Relaxed structures from a DFT study of interstitial Ir in Si (Fd-3m)

They can include metastable forms and reference structures, such as a clean host or a free molecule. Learned potentials proposed many of the starting structures, and made any amorphous part.

A periodic cell (IrSi216, net moment 1 μB), relaxed in HSE06:
217
Lattice="16.3327 0 0 0 0 16.3327 0 -16.3327 0" pbc="T T T"
Si 6.022 -15.625 0.643
Si 0.681 -15.654 0.68
Si 11.635 -15.68 0.685
Si 3.379 -12.917 0.688
Si 14.295 -12.928 0.683
Si 8.828 -12.835 0.699
Si 0.675 -10.2 0.681
Si 6.11 -10.175 0.688
Si 11.566 -10.206 0.674
Si 3.396 -7.48 0.682
Si 8.848 -7.483 0.679
Si 14.292 -7.491 0.678
Si 0.681 -4.776 0.679
Si 6.124 -4.767 0.682
Si 11.584 -4.78 0.672
Si 3.394 -2.058 0.677
Si 8.859 -2.102 0.668
Si 14.316 -2.067 0.673
Ir 8.333 -15.05 1.195
Si 4.723 -14.279 2.049
Si 15.654 -14.291 2.042
Si 2.029 -11.556 2.047
Si 12.946 -11.542 2.035
Si 10.208 -8.843 2.039
Si 15.659 -8.836 2.042
Si 2.045 -6.121 2.044
Si 7.485 -6.126 2.043
Si 12.938 -6.132 2.04
Si 4.763 -3.4 2.043
Si 10.226 -3.435 2.038
Si 15.665 -3.417 2.042
Si 7.492 -0.783 2.036
Si 2.042 -0.683 2.039
Si 12.972 -0.714 2.039
Si 10.382 -14.352 2.149
Si 7.467 -11.517 2.06
Si 4.75 -8.831 2.051
Si 3.38 -15.644 3.411
Si 14.292 -15.65 3.402
Si 0.675 -12.925 3.406
Si 6.138 -12.943 3.39
Si 11.588 -12.852 3.433
Si 3.404 -10.21 3.408
Si 8.839 -10.175 3.417
Si 14.301 -10.192 3.404
Si 0.688 -7.483 3.405
Si 6.119 -7.477 3.408
Si 11.57 -7.484 3.401
Si 3.403 -4.759 3.406
Si 8.845 -4.767 3.404
Si 14.298 -4.771 3.402
Si 11.586 -2.063 3.386
Si 0.68 -2.04 3.401
Si 6.098 -2.028 3.43
Si 8.885 -15.625 3.506
Si 2.029 -14.286 4.774
Si 7.478 -14.279 4.804
Si 12.924 -14.285 4.761
Si 4.771 -11.581 4.756
Si 15.648 -11.566 4.766
Si 10.184 -11.543 4.785
Si 2.042 -8.849 4.767
Si 7.477 -8.831 4.777
Si 12.929 -8.843 4.765
Si 4.758 -6.12 4.769
Si 10.206 -6.126 4.765
Si 15.656 -6.128 4.766
Si 2.04 -3.398 4.765
Si 7.485 -3.4 4.764
Si 12.937 -3.413 4.763
Si 4.747 -0.656 4.78
Si 10.222 -0.73 4.762
Si 15.652 -0.678 4.764
Si 0.675 -15.651 6.131
Si 11.562 -15.658 6.112
Si 6.116 -15.644 6.147
Si 3.402 -12.928 6.125
Si 8.84 -12.917 6.149
Si 14.29 -12.931 6.127
Si 0.679 -10.208 6.127
Si 6.119 -10.21 6.124
Si 11.568 -10.197 6.134
Si 3.4 -7.486 6.128
Si 8.846 -7.48 6.131
Si 14.292 -7.486 6.127
Si 0.681 -4.762 6.126
Si 6.121 -4.759 6.125
Si 11.57 -4.768 6.125
Si 8.85 -2.058 6.134
Si 3.397 -2.038 6.13
Si 14.291 -2.042 6.122
Si 4.753 -14.286 7.498
Si 10.208 -14.295 7.483
Si 15.65 -14.29 7.489
Si 2.041 -11.568 7.486
Si 7.48 -11.556 7.499
Si 12.928 -11.569 7.486
Si 4.76 -8.849 7.485
Si 10.207 -8.839 7.494
Si 15.651 -8.848 7.488
Si 2.04 -6.123 7.487
Si 7.484 -6.121 7.483
Si 12.931 -6.126 7.488
Si 4.762 -3.398 7.487
Si 10.21 -3.415 7.493
Si 15.652 -3.401 7.486
Si 2.037 -0.678 7.491
Si 7.489 -0.683 7.486
Si 12.93 -0.678 7.479
Si 8.848 -15.654 8.846
Si 14.292 -15.654 8.845
Si 0.68 -12.929 8.847
Si 11.569 -12.933 8.845
Si 3.4 -10.208 8.849
Si 14.291 -10.21 8.848
Si 0.68 -7.486 8.847
Si 6.122 -7.483 8.839
Si 3.402 -4.762 8.847
Si 8.849 -4.776 8.846
Si 14.292 -4.763 8.847
Si 0.678 -2.041 8.85
Si 6.126 -2.04 8.848
Si 11.573 -2.043 8.84
Si 3.397 -15.651 8.853
Si 6.121 -12.925 8.852
Si 8.846 -10.2 8.852
Si 11.571 -7.483 8.853
Si 2.038 -14.29 10.21
Si 7.485 -14.291 10.206
Si 12.933 -14.293 10.203
Si 4.761 -11.566 10.212
Si 10.207 -11.569 10.205
Si 15.652 -11.57 10.208
Si 2.04 -8.848 10.209
Si 7.485 -8.836 10.202
Si 12.93 -8.85 10.21
Si 4.761 -6.128 10.204
Si 10.21 -6.126 10.214
Si 15.653 -6.125 10.208
Si 2.042 -3.401 10.208
Si 7.485 -3.417 10.195
Si 12.932 -3.401 10.206
Si 4.763 -0.678 10.208
Si 10.211 -0.686 10.2
Si 15.65 -0.681 10.21
Si 8.854 -2.067 11.544
Si 0.683 -15.654 11.568
Si 11.576 -15.658 11.558
Si 6.125 -15.65 11.568
Si 3.4 -12.931 11.57
Si 8.845 -12.928 11.565
Si 14.293 -12.935 11.567
Si 0.68 -10.21 11.569
Si 6.123 -10.192 11.559
Si 11.57 -10.214 11.569
Si 3.4 -7.486 11.568
Si 8.849 -7.491 11.568
Si 14.293 -7.488 11.568
Si 0.681 -4.763 11.568
Si 6.125 -4.771 11.562
Si 11.572 -4.761 11.57
Si 3.406 -2.042 11.569
Si 14.289 -2.041 11.571
Si 4.766 -14.285 12.936
Si 10.213 -14.297 12.908
Si 15.657 -14.293 12.927
Si 2.041 -11.569 12.932
Si 12.93 -11.577 12.93
Si 7.492 -11.542 12.914
Si 4.762 -8.843 12.931
Si 10.212 -8.849 12.929
Si 15.65 -8.85 12.93
Si 2.039 -6.126 12.929
Si 7.487 -6.132 12.922
Si 12.934 -6.124 12.926
Si 4.764 -3.413 12.923
Si 10.214 -3.4 12.932
Si 15.654 -3.401 12.928
Si 2.048 -0.678 12.93
Si 7.489 -0.714 12.888
Si 12.926 -0.684 12.934
Si 8.842 -15.68 14.225
Si 3.415 -15.658 14.298
Si 14.302 -15.658 14.284
Si 11.575 -12.953 14.285
Si 0.683 -12.933 14.291
Si 6.094 -12.852 14.272
Si 3.394 -10.197 14.292
Si 8.853 -10.206 14.294
Si 14.291 -10.214 14.29
Si 0.674 -7.483 14.289
Si 6.126 -7.484 14.29
Si 11.576 -7.488 14.284
Si 3.403 -4.768 14.29
Si 8.856 -4.78 14.276
Si 14.29 -4.761 14.288
Si 6.142 -2.063 14.274
Si 0.687 -2.043 14.287
Si 11.553 -2.024 14.307
Si 7.379 -14.352 15.478
Si 12.952 -14.297 15.647
Si 10.221 -11.587 15.639
Si 12.931 -8.849 15.648
Si 10.214 -6.133 15.646
Si 7.489 -3.435 15.634
Si 12.928 -3.4 15.646
Si 4.765 -0.73 15.638
Si 15.66 -0.686 15.649
Si 2.044 -14.295 15.652
Si 15.655 -11.569 15.653
Si 4.743 -11.543 15.676
Si 2.034 -8.839 15.653
Si 7.488 -8.843 15.652
Si 4.762 -6.126 15.654
Si 15.646 -6.126 15.65
Si 2.035 -3.415 15.65
Si 10.179 -0.653 15.681

A periodic cell (IrSi216, charge +1), relaxed in HSE06:
217
Lattice="16.3327 0 0 0 0 16.3327 0 -16.3327 0" pbc="T T T"
Si 6.145 -4.757 0.649
Si 0.686 -15.65 0.678
Si 6.128 -15.645 0.674
Si 11.57 -15.647 0.675
Si 3.404 -12.922 0.673
Si 8.847 -12.925 0.676
Si 14.294 -12.93 0.68
Si 0.68 -10.208 0.685
Si 6.125 -10.2 0.683
Si 11.569 -10.21 0.677
Si 3.401 -7.47 0.701
Si 8.858 -7.485 0.673
Si 14.285 -7.488 0.679
Si 0.655 -4.759 0.664
Si 11.578 -4.763 0.672
Si 3.411 -2.027 0.652
Si 8.849 -2.033 0.676
Si 14.302 -2.035 0.685
Si 4.772 -14.274 2.028
Si 10.209 -14.287 2.035
Si 15.659 -14.29 2.039
Si 2.044 -11.569 2.04
Si 7.489 -11.562 2.04
Si 12.928 -11.573 2.037
Si 15.639 -8.855 2.04
Si 10.213 -8.846 2.04
Si 1.967 -6.138 2.037
Si 7.511 -6.1 2.023
Si 12.929 -6.123 2.038
Si 4.792 -3.381 1.985
Si 10.232 -3.387 2.02
Si 15.658 -3.404 2.049
Si 2.068 -0.669 2.03
Si 7.482 -0.677 2.038
Si 12.936 -0.672 2.034
Si 4.767 -8.835 2.057
Si 3.448 -4.798 3.271
Si 14.302 -15.657 3.396
Si 3.411 -15.624 3.388
Si 8.849 -15.648 3.394
Si 0.681 -12.929 3.404
Si 6.131 -12.923 3.399
Si 11.577 -12.939 3.399
Si 3.403 -10.211 3.407
Si 8.867 -10.22 3.4
Si 14.283 -10.216 3.403
Si 0.653 -7.507 3.425
Si 6.214 -7.501 3.392
Si 11.577 -7.49 3.402
Si 8.9 -4.763 3.375
Si 14.287 -4.762 3.402
Si 0.715 -2.031 3.392
Si 6.123 -2.043 3.404
Si 11.583 -2.034 3.395
Si 4.618 -6.33 4.616
Si 7.578 -3.355 4.716
Si 10.232 -0.659 4.748
Si 4.792 -0.623 4.743
Si 2.04 -14.289 4.765
Si 7.505 -14.274 4.756
Si 12.939 -14.298 4.76
Si 4.765 -11.573 4.763
Si 10.223 -11.577 4.763
Si 15.633 -11.587 4.762
Si 1.991 -8.906 4.768
Si 7.518 -8.872 4.778
Si 12.925 -8.856 4.766
Si 10.223 -6.124 4.764
Si 15.615 -6.144 4.767
Si 1.973 -3.44 4.801
Si 12.93 -3.4 4.762
Si 15.658 -0.688 4.765
Ir 4.13 -4.232 5.594
Si 0.655 -15.635 6.121
Si 6.145 -15.621 6.119
Si 11.578 -15.643 6.124
Si 3.401 -12.93 6.126
Si 8.857 -12.923 6.125
Si 14.274 -12.931 6.127
Si 0.644 -10.243 6.137
Si 6.127 -10.216 6.124
Si 11.564 -10.207 6.127
Si 3.342 -7.567 6.129
Si 8.862 -7.485 6.122
Si 14.274 -7.502 6.138
Si 11.579 -4.765 6.126
Si 6.284 -4.718 6.079
Si 8.9 -2.014 6.124
Si 14.287 -2.041 6.124
Si 0.619 -4.79 6.151
Si 3.448 -1.91 6.16
Si 4.761 -14.292 7.484
Si 10.215 -14.284 7.484
Si 15.636 -14.281 7.49
Si 2.035 -11.579 7.49
Si 7.486 -11.574 7.487
Si 12.925 -11.564 7.49
Si 4.757 -8.869 7.486
Si 15.647 -8.852 7.496
Si 10.207 -8.848 7.496
Si 2.046 -6.115 7.477
Si 7.481 -6.14 7.502
Si 12.922 -6.133 7.495
Si 10.223 -3.403 7.486
Si 15.615 -3.406 7.505
Si 1.967 -0.676 7.499
Si 7.511 -0.661 7.461
Si 12.929 -0.677 7.484
Si 4.618 -3.255 7.691
Si 3.401 -15.672 8.831
Si 14.285 -15.651 8.849
Si 8.858 -15.644 8.846
Si 6.122 -12.933 8.848
Si 8.838 -10.207 8.849
Si 0.683 -7.484 8.846
Si 6.095 -7.488 8.849
Si 8.862 -4.761 8.846
Si 0.68 -12.94 8.851
Si 11.568 -12.925 8.851
Si 3.394 -10.218 8.853
Si 14.29 -10.214 8.855
Si 11.57 -7.496 8.857
Si 3.342 -4.768 8.928
Si 14.274 -4.777 8.864
Si 0.653 -2.063 8.868
Si 6.214 -2.031 8.863
Si 11.577 -2.04 8.851
Si 2.044 -14.304 10.205
Si 7.486 -14.292 10.204
Si 12.928 -14.288 10.211
Si 4.761 -11.573 10.209
Si 10.202 -11.567 10.209
Si 15.655 -11.574 10.212
Si 12.93 -8.856 10.217
Si 2.038 -8.848 10.209
Si 7.475 -8.844 10.205
Si 4.757 -6.125 10.23
Si 10.207 -6.134 10.21
Si 15.647 -6.135 10.213
Si 7.518 -3.417 10.233
Si 12.925 -3.404 10.217
Si 4.767 -0.695 10.196
Si 10.213 -0.679 10.207
Si 15.639 -0.679 10.216
Si 1.991 -3.406 10.267
Si 0.68 -15.657 11.569
Si 6.125 -15.654 11.561
Si 11.569 -15.649 11.571
Si 3.402 -12.934 11.566
Si 8.843 -12.929 11.569
Si 14.292 -12.931 11.572
Si 0.681 -10.21 11.572
Si 6.118 -10.207 11.568
Si 11.564 -10.212 11.573
Si 3.394 -7.491 11.579
Si 8.838 -7.488 11.569
Si 14.29 -7.494 11.575
Si 0.644 -4.776 11.605
Si 6.127 -4.763 11.578
Si 11.564 -4.766 11.568
Si 3.403 -2.046 11.572
Si 8.867 -2.039 11.581
Si 14.283 -2.042 11.577
Si 4.764 -14.289 12.923
Si 10.207 -14.287 12.928
Si 15.654 -14.291 12.931
Si 2.042 -11.57 12.931
Si 7.483 -11.566 12.927
Si 12.93 -11.57 12.931
Si 15.655 -8.851 12.936
Si 4.761 -8.848 12.934
Si 10.202 -8.848 12.929
Si 2.035 -6.129 12.94
Si 7.486 -6.125 12.935
Si 12.925 -6.129 12.925
Si 4.765 -3.402 12.934
Si 10.223 -3.402 12.938
Si 15.633 -3.401 12.949
Si 2.044 -0.679 12.93
Si 7.489 -0.678 12.924
Si 12.928 -0.676 12.934
Si 14.294 -15.651 14.292
Si 3.404 -15.645 14.283
Si 8.847 -15.648 14.287
Si 0.682 -12.93 14.291
Si 6.125 -12.926 14.287
Si 11.57 -12.929 14.291
Si 3.402 -10.205 14.295
Si 8.843 -10.208 14.29
Si 14.292 -10.211 14.293
Si 0.68 -7.49 14.301
Si 6.122 -7.486 14.294
Si 11.568 -7.489 14.286
Si 3.401 -4.765 14.291
Si 8.857 -4.764 14.284
Si 14.274 -4.765 14.292
Si 0.681 -2.042 14.29
Si 6.131 -2.037 14.284
Si 11.577 -2.038 14.3
Si 2.046 -14.289 15.65
Si 7.487 -14.286 15.647
Si 12.933 -14.289 15.65
Si 10.207 -11.567 15.649
Si 12.928 -8.849 15.649
Si 10.215 -6.123 15.646
Si 15.635 -6.129 15.642
Si 2.04 -3.404 15.65
Si 7.504 -3.395 15.635
Si 4.772 -0.666 15.635
Si 10.209 -0.674 15.648
Si 4.764 -11.562 15.65
Si 15.654 -11.569 15.653
Si 2.044 -8.844 15.666
Si 7.486 -8.843 15.653
Si 4.761 -6.123 15.654
Si 12.939 -3.399 15.66
Si 15.659 -0.678 15.651

A periodic cell (IrSi216, charge -1), relaxed in HSE06:
217
Lattice="16.3327 0 0 0 0 16.3327 0 -16.3327 0" pbc="T T T"
Si 5.991 -15.692 0.641
Si 8.886 -12.796 0.641
Si 0.679 -15.652 0.681
Si 11.578 -15.646 0.687
Si 3.38 -12.916 0.683
Si 14.285 -12.928 0.684
Si 0.672 -10.201 0.682
Si 6.111 -10.185 0.683
Si 11.581 -10.203 0.678
Si 3.396 -7.478 0.682
Si 8.847 -7.484 0.681
Si 14.294 -7.482 0.68
Si 0.677 -4.767 0.68
Si 6.123 -4.758 0.684
Si 11.573 -4.769 0.679
Si 3.398 -2.053 0.678
Si 8.841 -2.051 0.687
Si 14.296 -2.046 0.679
Ir 7.887 -14.693 1.64
Si 4.712 -14.302 2.03
Si 10.246 -14.286 2.047
Si 15.65 -14.29 2.043
Si 2.029 -11.558 2.044
Si 7.497 -11.518 2.03
Si 4.753 -8.834 2.044
Si 10.21 -8.846 2.039
Si 15.649 -8.842 2.043
Si 2.037 -6.122 2.043
Si 7.485 -6.122 2.043
Si 12.933 -6.126 2.041
Si 10.209 -3.411 2.032
Si 15.653 -3.406 2.041
Si 2.041 -0.682 2.039
Si 7.481 -0.718 2.047
Si 12.939 -0.682 2.032
Si 12.923 -11.57 2.052
Si 4.764 -3.396 2.052
Si 3.38 -15.649 3.417
Si 14.285 -15.648 3.404
Si 6.177 -12.982 3.351
Si 0.675 -12.927 3.406
Si 11.549 -12.922 3.411
Si 3.413 -10.219 3.405
Si 8.844 -10.185 3.417
Si 14.29 -10.206 3.401
Si 0.686 -7.492 3.403
Si 6.122 -7.48 3.406
Si 11.568 -7.484 3.401
Si 3.401 -4.763 3.401
Si 8.843 -4.758 3.404
Si 14.299 -4.771 3.402
Si 11.589 -2.062 3.385
Si 0.679 -2.041 3.401
Si 6.116 -2.021 3.411
Si 8.886 -15.691 3.537
Si 4.797 -11.602 4.731
Si 2.029 -14.288 4.775
Si 7.497 -14.302 4.815
Si 12.924 -14.28 4.763
Si 10.196 -11.561 4.772
Si 15.648 -11.566 4.766
Si 2.049 -8.854 4.762
Si 7.483 -8.834 4.775
Si 12.928 -8.846 4.764
Si 4.761 -6.121 4.766
Si 10.205 -6.122 4.762
Si 15.658 -6.131 4.764
Si 2.041 -3.4 4.764
Si 7.475 -3.396 4.763
Si 12.939 -3.412 4.763
Si 4.755 -0.669 4.772
Si 10.256 -0.728 4.783
Si 15.65 -0.677 4.762
Si 0.672 -15.651 6.132
Si 11.581 -15.655 6.129
Si 6.111 -15.649 6.148
Si 3.413 -12.928 6.114
Si 8.844 -12.916 6.148
Si 14.29 -12.931 6.127
Si 0.683 -10.209 6.124
Si 6.123 -10.219 6.114
Si 11.565 -10.205 6.128
Si 3.403 -7.488 6.124
Si 8.846 -7.478 6.132
Si 14.291 -7.487 6.124
Si 0.682 -4.764 6.124
Si 6.126 -4.763 6.127
Si 11.569 -4.765 6.124
Si 8.85 -2.053 6.129
Si 3.4 -2.037 6.128
Si 14.293 -2.042 6.124
Si 4.753 -14.288 7.499
Si 10.21 -14.293 7.486
Si 15.649 -14.289 7.49
Si 2.049 -11.57 7.478
Si 7.483 -11.558 7.499
Si 12.928 -11.569 7.486
Si 4.765 -8.854 7.478
Si 10.206 -8.843 7.49
Si 15.653 -8.848 7.485
Si 2.043 -6.126 7.485
Si 7.484 -6.122 7.49
Si 12.931 -6.125 7.485
Si 4.764 -3.4 7.486
Si 10.208 -3.41 7.492
Si 15.653 -3.403 7.485
Si 2.037 -0.679 7.49
Si 7.488 -0.682 7.486
Si 12.937 -0.68 7.492
Si 8.847 -15.652 8.848
Si 0.686 -12.93 8.841
Si 11.569 -12.932 8.848
Si 3.403 -10.209 8.845
Si 14.292 -10.209 8.845
Si 0.681 -7.486 8.847
Si 6.125 -7.492 8.841
Si 11.57 -7.483 8.849
Si 3.403 -4.764 8.845
Si 14.291 -4.763 8.847
Si 0.678 -2.042 8.849
Si 6.127 -2.041 8.848
Si 11.571 -2.043 8.846
Si 3.396 -15.651 8.855
Si 14.294 -15.652 8.851
Si 6.122 -12.927 8.852
Si 8.846 -10.201 8.855
Si 8.847 -4.767 8.851
Si 2.037 -14.289 10.211
Si 7.485 -14.29 10.21
Si 12.933 -14.292 10.207
Si 4.761 -11.566 10.212
Si 10.205 -11.571 10.21
Si 15.659 -11.569 10.202
Si 2.043 -8.848 10.207
Si 7.484 -8.842 10.211
Si 12.931 -8.847 10.207
Si 4.763 -6.131 10.202
Si 10.209 -6.122 10.21
Si 15.652 -6.125 10.208
Si 2.042 -3.403 10.207
Si 7.487 -3.406 10.207
Si 12.93 -3.403 10.209
Si 4.766 -0.677 10.21
Si 10.21 -0.683 10.205
Si 15.65 -0.682 10.21
Si 0.677 -15.652 11.566
Si 11.573 -15.653 11.564
Si 6.123 -15.648 11.575
Si 3.401 -12.931 11.57
Si 8.843 -12.928 11.575
Si 14.299 -12.93 11.561
Si 0.682 -10.209 11.569
Si 6.126 -10.206 11.57
Si 11.569 -10.209 11.567
Si 3.403 -7.487 11.569
Si 8.847 -7.482 11.566
Si 14.291 -7.486 11.569
Si 0.681 -4.763 11.569
Si 6.125 -4.771 11.561
Si 11.569 -4.76 11.572
Si 3.404 -2.042 11.567
Si 8.848 -2.046 11.564
Si 14.288 -2.041 11.572
Si 4.764 -14.28 12.936
Si 10.209 -14.3 12.921
Si 15.654 -14.292 12.927
Si 2.041 -11.569 12.932
Si 7.475 -11.57 12.937
Si 12.939 -11.57 12.921
Si 4.764 -8.846 12.932
Si 10.208 -8.841 12.923
Si 15.653 -8.847 12.929
Si 2.042 -6.125 12.929
Si 7.487 -6.126 12.927
Si 12.93 -6.124 12.93
Si 4.765 -3.412 12.921
Si 10.209 -3.398 12.934
Si 15.651 -3.403 12.93
Si 2.036 -0.68 12.923
Si 7.495 -0.682 12.921
Si 12.926 -0.681 12.934
Si 3.398 -15.655 14.279
Si 14.296 -15.653 14.287
Si 8.841 -15.646 14.282
Si 0.679 -12.932 14.292
Si 6.116 -12.922 14.311
Si 11.589 -12.947 14.271
Si 3.4 -10.205 14.295
Si 8.85 -10.203 14.279
Si 14.293 -10.209 14.291
Si 0.678 -7.483 14.29
Si 6.127 -7.484 14.292
Si 11.571 -7.487 14.289
Si 3.404 -4.765 14.291
Si 8.848 -4.769 14.287
Si 14.288 -4.76 14.291
Si 6.142 -2.062 14.271
Si 0.682 -2.043 14.289
Si 11.555 -2.028 14.305
Si 7.481 -14.286 15.615
Si 10.256 -11.55 15.605
Si 10.21 -6.127 15.65
Si 4.745 -0.728 15.604
Si 15.655 -0.683 15.65
Si 2.041 -14.293 15.65
Si 12.939 -14.3 15.651
Si 4.755 -11.561 15.664
Si 15.65 -11.571 15.655
Si 2.037 -8.843 15.654
Si 7.488 -8.846 15.65
Si 12.937 -8.841 15.652
Si 4.766 -6.122 15.655
Si 15.65 -6.122 15.651
Si 2.036 -3.41 15.652
Si 7.495 -3.411 15.651
Si 12.926 -3.398 15.651
Si 10.192 -0.664 15.668

A periodic cell (IrSi216, net moment 1 μB), relaxed in HSE06:
217
Lattice="16.3327 0 0 0 0 16.3327 0 -16.3327 0" pbc="T T T"
Si 6.128 -15.652 0.68
Si 0.685 -15.647 0.675
Si 11.57 -15.65 0.678
Si 3.404 -12.925 0.675
Si 8.848 -12.929 0.678
Si 14.294 -12.931 0.68
Si 0.681 -10.209 0.684
Si 6.125 -10.207 0.678
Si 11.57 -10.209 0.678
Si 3.397 -7.48 0.693
Si 8.859 -7.485 0.672
Si 14.288 -7.488 0.681
Si 0.665 -4.768 0.672
Si 6.138 -4.757 0.657
Si 11.575 -4.763 0.674
Si 3.412 -2.033 0.658
Si 8.846 -2.037 0.682
Si 14.296 -2.039 0.681
Si 4.77 -14.279 2.031
Si 10.207 -14.292 2.039
Si 15.658 -14.29 2.04
Si 2.045 -11.569 2.041
Si 7.489 -11.565 2.039
Si 12.928 -11.574 2.039
Si 15.643 -8.854 2.042
Si 4.771 -8.842 2.045
Si 10.213 -8.846 2.04
Si 1.993 -6.14 2.043
Si 7.513 -6.102 2.021
Si 12.929 -6.124 2.04
Si 4.777 -3.395 2.001
Si 10.225 -3.394 2.028
Si 15.655 -3.402 2.042
Si 2.067 -0.665 2.025
Si 7.475 -0.689 2.05
Si 12.935 -0.676 2.036
Si 3.43 -4.802 3.299
Si 8.846 -15.654 3.397
Si 14.296 -15.653 3.399
Si 3.412 -15.631 3.394
Si 0.682 -12.93 3.405
Si 6.13 -12.925 3.399
Si 11.573 -12.938 3.4
Si 3.406 -10.209 3.403
Si 8.863 -10.219 3.401
Si 14.284 -10.215 3.403
Si 0.66 -7.503 3.42
Si 6.203 -7.506 3.373
Si 11.572 -7.487 3.404
Si 8.88 -4.757 3.389
Si 14.289 -4.762 3.402
Si 6.113 -2.055 3.416
Si 0.695 -2.015 3.376
Si 11.579 -2.036 3.397
Si 4.703 -6.299 4.657
Si 7.539 -3.385 4.746
Si 2.04 -14.292 4.767
Si 7.5 -14.279 4.759
Si 12.935 -14.295 4.762
Si 4.765 -11.572 4.763
Si 10.22 -11.576 4.763
Si 15.639 -11.583 4.763
Si 2.009 -8.89 4.767
Si 7.513 -8.864 4.771
Si 12.923 -8.856 4.765
Si 10.212 -6.126 4.766
Si 15.62 -6.143 4.767
Si 1.94 -3.41 4.769
Si 12.929 -3.402 4.763
Si 10.225 -0.667 4.755
Si 15.655 -0.681 4.763
Si 4.777 -0.641 4.756
Ir 4.006 -4.251 5.611
Si 0.665 -15.644 6.128
Si 6.138 -15.629 6.118
Si 11.575 -15.646 6.124
Si 3.402 -12.931 6.126
Si 8.855 -12.925 6.125
Si 14.279 -12.931 6.127
Si 0.656 -10.233 6.132
Si 6.128 -10.213 6.123
Si 11.565 -10.21 6.127
Si 3.376 -7.553 6.12
Si 8.85 -7.484 6.131
Si 14.275 -7.501 6.134
Si 0.621 -4.777 6.137
Si 11.572 -4.765 6.126
Si 6.221 -4.745 6.107
Si 8.88 -2.028 6.117
Si 14.289 -2.041 6.123
Si 3.431 -1.939 6.163
Si 4.761 -14.294 7.486
Si 10.217 -14.284 7.485
Si 15.641 -14.285 7.488
Si 2.037 -11.577 7.489
Si 7.486 -11.572 7.485
Si 12.93 -11.563 7.488
Si 4.759 -8.869 7.491
Si 10.207 -8.848 7.49
Si 15.655 -8.845 7.492
Si 2.07 -6.097 7.457
Si 7.469 -6.138 7.499
Si 12.923 -6.131 7.492
Si 10.212 -3.405 7.486
Si 15.62 -3.407 7.504
Si 1.993 -0.683 7.5
Si 7.513 -0.66 7.462
Si 12.929 -0.68 7.484
Si 4.704 -3.296 7.66
Si 3.397 -15.665 8.84
Si 14.288 -15.653 8.849
Si 8.859 -15.644 8.846
Si 6.122 -12.933 8.847
Si 11.572 -12.924 8.849
Si 8.842 -10.208 8.848
Si 0.698 -7.47 8.831
Si 8.85 -4.771 8.844
Si 11.572 -2.044 8.848
Si 0.68 -12.937 8.851
Si 3.397 -10.219 8.854
Si 14.295 -10.208 8.851
Si 6.103 -7.493 8.853
Si 11.568 -7.493 8.854
Si 3.376 -4.759 8.913
Si 14.275 -4.773 8.862
Si 0.66 -2.059 8.864
Si 6.203 -2.011 8.867
Si 2.045 -14.298 10.208
Si 7.487 -14.291 10.206
Si 12.93 -14.289 10.21
Si 4.762 -11.575 10.211
Si 10.206 -11.568 10.208
Si 15.654 -11.571 10.21
Si 12.932 -8.852 10.212
Si 2.039 -8.843 10.204
Si 7.478 -8.848 10.208
Si 4.759 -6.131 10.23
Si 10.207 -6.13 10.209
Si 15.655 -6.132 10.206
Si 7.513 -3.41 10.224
Si 12.923 -3.405 10.216
Si 4.771 -0.684 10.203
Si 10.213 -0.68 10.207
Si 15.643 -0.682 10.215
Si 2.009 -3.406 10.25
Si 0.681 -15.656 11.57
Si 11.57 -15.65 11.57
Si 6.125 -15.65 11.568
Si 3.402 -12.933 11.57
Si 8.846 -12.93 11.569
Si 14.293 -12.931 11.57
Si 0.682 -10.206 11.567
Si 6.121 -10.21 11.571
Si 11.568 -10.21 11.571
Si 3.397 -7.494 11.58
Si 8.842 -7.487 11.569
Si 14.295 -7.49 11.568
Si 0.656 -4.771 11.594
Si 6.128 -4.762 11.573
Si 11.565 -4.767 11.57
Si 3.406 -2.042 11.57
Si 8.863 -2.04 11.579
Si 14.284 -2.043 11.576
Si 4.765 -14.288 12.928
Si 10.208 -14.29 12.929
Si 15.654 -14.292 12.93
Si 2.042 -11.568 12.928
Si 7.485 -11.569 12.93
Si 12.931 -11.57 12.931
Si 4.762 -8.851 12.935
Si 10.206 -8.848 12.929
Si 15.654 -8.849 12.932
Si 2.037 -6.129 12.938
Si 7.486 -6.125 12.933
Si 12.93 -6.127 12.924
Si 4.765 -3.403 12.933
Si 10.22 -3.402 12.937
Si 15.639 -3.402 12.943
Si 2.045 -0.68 12.93
Si 7.489 -0.679 12.926
Si 12.928 -0.678 12.934
Si 8.848 -15.65 14.29
Si 14.294 -15.652 14.292
Si 3.404 -15.647 14.286
Si 0.682 -12.928 14.289
Si 6.126 -12.93 14.291
Si 11.57 -12.93 14.291
Si 3.402 -10.209 14.294
Si 8.846 -10.208 14.291
Si 14.293 -10.21 14.291
Si 0.68 -7.49 14.298
Si 6.122 -7.486 14.293
Si 11.572 -7.489 14.285
Si 3.402 -4.765 14.292
Si 8.855 -4.764 14.286
Si 14.279 -4.766 14.292
Si 0.682 -2.044 14.291
Si 6.13 -2.039 14.286
Si 11.573 -2.04 14.299
Si 2.045 -14.287 15.647
Si 4.765 -11.567 15.649
Si 10.217 -6.124 15.645
Si 15.641 -6.127 15.645
Si 7.5 -3.398 15.639
Si 4.77 -0.671 15.64
Si 7.487 -14.291 15.652
Si 12.932 -14.291 15.651
Si 10.208 -11.569 15.65
Si 15.654 -11.569 15.652
Si 2.045 -8.848 15.659
Si 7.487 -8.845 15.652
Si 12.93 -8.849 15.65
Si 4.761 -6.126 15.655
Si 2.04 -3.406 15.653
Si 12.935 -3.401 15.655
Si 10.207 -0.678 15.653
Si 15.658 -0.68 15.651
